Relaxed structures: P4132 Ta3Al2C(100) on P42/mnm MgSb2O6(001)

2 cells of Ta3Al2C(100) on 5 of MgSb2O6(001), with [01-1] along [120]; the film is strained by +4.4% and +4.4% in the plane and −2.8% along its normal. The learned potential PET-MAD placed the film on the substrate, for up to three pairs of terminations. DFT then relaxed up to 6 Å on each side of the interface, with the rest of the substrate held and the rest of the film rigid, and the same atoms of each slab alone.

The interface (28 Al, 14 C, 20 Mg, 120 O, 40 Sb and 42 Ta atoms), relaxed in r2SCAN+rVV10:
264
Lattice="4.6503 9.3006 0 -9.3006 4.6503 0 0 0 44.8" pbc="T T F"
O -5.927 3.37 7.138
O -1.277 3.37 7.138
O -8.02 5.928 7.141
O -3.37 5.928 7.141
O 1.28 5.928 7.141
O -5.927 8.02 7.138
O -1.277 8.02 7.138
O 3.373 8.02 7.138
O -3.37 10.578 7.141
O 1.28 10.578 7.141
Sb 0 0 7.577
Sb -4.65 4.65 7.577
Sb 0 4.65 7.577
Sb -4.65 9.3 7.577
Sb 0 9.3 7.577
Mg -2.326 2.324 8.752
Mg -6.976 6.974 8.752
Mg -2.326 6.974 8.752
Mg 2.325 6.974 8.752
Mg -2.326 11.624 8.752
O -0.915 0.913 9.053
O -3.736 3.735 9.053
O 0.914 3.735 9.053
O -5.565 5.564 9.053
O -0.915 5.564 9.053
O -3.736 8.385 9.053
O 0.914 8.385 9.053
O -5.565 10.214 9.053
O -0.915 10.214 9.053
O -3.736 13.035 9.053
O -6.056 3.246 10.549
O -1.405 3.246 10.549
O -6.056 7.896 10.549
O -1.405 7.896 10.549
O 3.245 7.897 10.549
Sb -9.299 4.649 10.589
Sb -4.649 4.649 10.589
Sb 0.001 4.649 10.589
O -7.896 6.054 10.55
O -3.246 6.054 10.55
O 1.405 6.054 10.55
Sb -4.649 9.299 10.589
Sb 0.001 9.299 10.589
O -3.246 10.704 10.55
O 1.405 10.704 10.55
Sb -2.325 2.325 12.048
Sb -6.975 6.975 12.048
Sb -2.325 6.975 12.048
Sb 2.326 6.975 12.048
Sb -2.325 11.625 12.048
O -0.921 0.924 12.054
O -3.727 3.727 12.055
O 0.923 3.727 12.055
O -5.572 5.574 12.054
O -0.921 5.574 12.054
O -3.727 8.378 12.055
O 0.923 8.378 12.055
O -5.572 10.225 12.054
O -0.921 10.225 12.054
O -3.727 13.028 12.055
Mg 0 0 13.617
O -6.087 3.213 13.617
O -1.437 3.213 13.617
Mg -4.65 4.65 13.617
Mg 0 4.65 13.617
O -7.864 6.087 13.617
O -3.213 6.087 13.617
O 1.437 6.087 13.617
O -6.087 7.864 13.617
O -1.437 7.864 13.617
O 3.213 7.864 13.617
Mg -4.65 9.301 13.617
Mg 0 9.301 13.617
O -3.213 10.737 13.617
O 1.437 10.737 13.617
O -0.921 0.921 15.203
Sb -2.325 2.325 15.168
O -3.729 3.729 15.203
O 0.921 3.729 15.203
O -5.571 5.571 15.203
O -0.921 5.571 15.203
Sb -6.975 6.975 15.168
Sb -2.325 6.975 15.168
Sb 2.325 6.975 15.168
O -3.729 8.38 15.203
O 0.921 8.38 15.203
O -5.571 10.221 15.203
O -0.921 10.221 15.203
Sb -2.325 11.626 15.168
O -3.729 13.03 15.203
Sb 0 0 16.694
O -6.055 3.246 16.659
O -1.404 3.246 16.659
Sb -4.65 4.65 16.694
Sb 0 4.65 16.694
O -7.896 6.055 16.659
O -3.246 6.055 16.659
O 1.404 6.055 16.659
O -6.055 7.896 16.659
O -1.404 7.896 16.659
O 3.246 7.896 16.659
Sb -4.65 9.301 16.694
Sb 0 9.301 16.694
O -3.246 10.705 16.659
O 1.404 10.705 16.659
O -0.888 0.888 18.244
Mg -2.325 2.325 18.244
O -3.762 3.762 18.244
O 0.888 3.762 18.244
O -5.539 5.539 18.244
O -0.888 5.539 18.244
Mg -6.975 6.975 18.244
Mg -2.325 6.975 18.244
Mg 2.325 6.975 18.244
O -3.762 8.412 18.244
O 0.888 8.412 18.244
O -5.539 10.189 18.244
O -0.888 10.189 18.244
Mg -2.325 11.626 18.244
O -3.762 13.063 18.244
Sb -4.644 4.645 19.769
Sb -0.026 4.636 19.799
O -7.926 6.046 19.795
O -3.218 6.051 19.836
O -6.055 7.918 19.791
O -1.35 7.889 19.835
O 3.229 7.889 19.849
Sb -4.635 9.309 19.772
Sb 0.025 9.318 19.808
Sb 4.623 9.297 19.79
O -3.251 10.717 19.828
O -6.061 3.246 19.856
O -1.413 3.221 19.901
O 1.405 6.03 19.852
O 1.411 10.707 19.858
O -5.566 5.612 21.216
Sb -6.979 6.968 21.23
O -3.676 8.396 21.248
O -0.981 0.884 21.335
O 0.906 3.685 21.275
O -3.721 3.759 21.26
O -0.892 5.568 21.336
Sb 2.34 6.942 21.337
Sb -2.278 6.987 21.316
O -5.545 10.199 21.284
O -0.926 10.211 21.309
O -3.779 13.026 21.28
Sb -2.378 2.313 21.432
O 0.95 8.355 21.355
Sb -2.351 11.628 21.355
Mg -4.572 4.735 22.735
O -6.139 3.523 22.755
O 1.484 5.944 22.841
O -7.987 6.049 22.761
O -3.305 6.19 22.808
O -6.081 7.794 22.773
Mg 4.561 9.225 22.842
Mg -4.446 9.377 22.79
Mg 0.074 4.533 22.9
O -1.437 7.816 22.941
Mg -0.01 9.299 22.917
O -3.072 10.812 22.936
O 1.33 10.798 22.912
O -1.542 3.37 22.989
O 3.341 7.609 22.997
Sb -7.132 6.965 24.267
Sb 2.59 6.321 24.459
Sb -2.386 6.801 24.504
Sb -1.36 12.009 24.529
O -4.265 3.924 24.56
O 1.119 3.93 24.594
O -5.262 9.621 24.564
Sb -2.441 2.864 24.79
O -0.107 9.302 25.028
O -4.454 6.903 25.165
O -2.776 8.725 25.248
O 0.1 1.61 25.362
O -6.987 4.249 25.447
O 2.724 8.957 25.407
O 0.047 6.688 25.546
Al -4.525 8.601 25.905
Ta 1.06 8.307 26.14
C -1.229 4.115 26.286
Al -1.109 0.836 26.45
Ta -5.643 5.789 26.387
Ta 0.635 3.206 26.634
Ta -1.567 9.657 26.588
Ta -0.627 5.973 27.221
C -2.458 11.342 27.18
Ta -7.858 3.941 27.29
Al -4.796 3.322 27.614
Al 2.19 5.569 27.585
C -7.314 6.065 27.722
C -0.375 8.335 27.807
Ta -1.848 3.324 28.14
Al 3.385 7.978 28.221
Ta -4.121 10.361 28.158
Al -3.627 5.703 28.251
Ta -5.987 7.747 28.353
Ta 1.142 10.117 28.435
Ta 0.141 1.381 28.985
Ta -2.227 8.245 29.015
Al -1.705 11.299 29.244
Al 0.612 4.322 29.255
Ta 0.704 7.326 29.505
Ta -6.306 4.986 29.56
C -4.377 8.794 29.556
C -2.025 1.831 29.68
Al -1.668 5.496 29.968
Al -4.002 12.503 30.005
Ta -3.861 3.234 30.2
Ta -6.128 10.226 30.202
Ta -4.343 6.962 30.741
Ta 2.662 9.235 30.747
Al -7.333 7.46 30.938
Al -0.357 9.776 30.935
Ta -1.051 2.893 31.337
C -4.907 4.821 31.302
C 2.058 7.131 31.305
Ta -3.363 9.886 31.282
Al -8.493 5.184 31.681
Al -1.518 7.51 31.681
Ta 0.706 5.406 31.881
Ta -1.619 12.381 31.881
Ta -2.989 4.878 32.47
Ta -5.315 11.854 32.47
Al -3.504 1.864 32.635
Al -5.829 8.839 32.635
C -0.855 4.306 33.037
Ta -5.914 5.808 33.014
Ta 1.061 8.133 33.014
C -3.18 11.281 33.037
Al -1.217 0.71 33.4
Al -3.542 7.685 33.4
Ta 0.865 2.918 33.604
Ta -1.46 9.893 33.604
Ta -0.928 6.211 34.204
Ta -3.253 13.186 34.204
Al -4.884 3.329 34.383
Al 2.091 5.655 34.383
Ta -1.882 3.305 34.742
C -7.321 6.043 34.746
C -0.346 8.368 34.746
Ta -4.207 10.28 34.742
Al -3.754 5.608 35.108
Al 3.221 7.934 35.108
Ta -5.948 7.785 35.217
Ta 1.028 10.111 35.217
Ta 0.029 1.376 35.917
Ta -2.296 8.352 35.917
Al 0.589 4.362 36.209
Al -1.736 11.338 36.209
Ta -6.25 4.998 36.251
Ta 0.725 7.323 36.251
C -2.022 1.947 36.501
C -4.348 8.923 36.501
Ta -3.749 3.077 36.911
Al -1.881 5.685 36.904
Ta -6.074 10.053 36.911
Al -4.206 12.66 36.904
Ta -4.508 7.007 37.4
Ta 2.468 9.332 37.4
Al -7.245 7.268 37.679
Al -0.27 9.594 37.679

The strained slab of P4132 Ta3Al2C(100) alone (28 Al, 14 C and 42 Ta atoms), relaxed in r2SCAN+rVV10:
84
Lattice="4.6503 9.3006 0 -9.3006 4.6503 0 0 0 25.6" pbc="T T F"
Ta -5.924 5.802 7.223
Ta 1.052 8.127 7.223
Al -1.321 0.731 7.324
Al -3.646 7.706 7.325
Ta 0.776 2.654 7.489
Ta -1.549 9.629 7.489
C -0.168 4.443 7.727
C -2.493 11.418 7.727
Al -5.175 3.203 8.043
Al 1.801 5.528 8.043
Ta -1.025 6.296 8.019
Ta -3.35 13.271 8.019
Ta -1.791 3.241 8.731
C -7.361 5.966 8.67
C -0.386 8.291 8.67
Ta -4.117 10.216 8.731
Al -3.745 5.484 8.857
Al 3.231 7.809 8.857
Ta -6.054 7.761 9.101
Ta 0.922 10.086 9.101
Ta 0.097 1.315 9.831
Ta -2.228 8.291 9.831
Al 0.543 4.276 9.937
Al -1.783 11.251 9.937
C -2.095 1.805 10.266
Ta -6.317 4.948 10.312
Ta 0.658 7.273 10.312
C -4.42 8.78 10.266
Al -1.763 5.469 10.645
Al -4.088 12.444 10.645
Ta -3.872 3.214 10.815
Ta -6.197 10.19 10.815
Ta -4.393 6.932 11.455
Ta 2.583 9.257 11.455
Al -7.377 7.44 11.661
Al -0.402 9.765 11.661
Ta -1.103 2.899 11.997
C -4.908 4.79 12.005
C 2.068 7.115 12.005
Ta -3.428 9.874 11.998
Al -8.533 5.156 12.38
Al -1.558 7.481 12.38
Ta 0.666 5.377 12.58
Ta -1.659 12.353 12.58
Ta -3.029 4.85 13.169
Ta -5.354 11.825 13.169
Al -3.544 1.835 13.334
Al -5.869 8.811 13.334
C -0.895 4.277 13.736
Ta -5.954 5.779 13.713
Ta 1.022 8.105 13.713
C -3.22 11.253 13.736
Al -1.256 0.681 14.099
Al -3.581 7.657 14.099
Ta 0.826 2.889 14.303
Ta -1.5 9.865 14.303
Ta -0.967 6.182 14.903
Ta -3.293 13.158 14.903
Al -4.924 3.301 15.082
Al 2.052 5.626 15.082
Ta -1.922 3.276 15.441
C -7.361 6.014 15.445
C -0.385 8.339 15.445
Ta -4.247 10.252 15.441
Al -3.794 5.58 15.807
Al 3.182 7.905 15.807
Ta -5.987 7.757 15.916
Ta 0.988 10.082 15.916
Ta -0.011 1.348 16.616
Ta -2.336 8.323 16.616
Al 0.549 4.334 16.908
Ta -6.29 4.969 16.95
Ta 0.686 7.294 16.95
Al -1.776 11.309 16.908
C -2.062 1.919 17.2
C -4.387 8.894 17.2
Ta -3.789 3.049 17.61
Al -1.92 5.656 17.603
Ta -6.114 10.024 17.61
Al -4.245 12.632 17.603
Ta -4.547 6.979 18.099
Ta 2.428 9.304 18.099
Al -7.285 7.24 18.378
Al -0.31 9.565 18.378
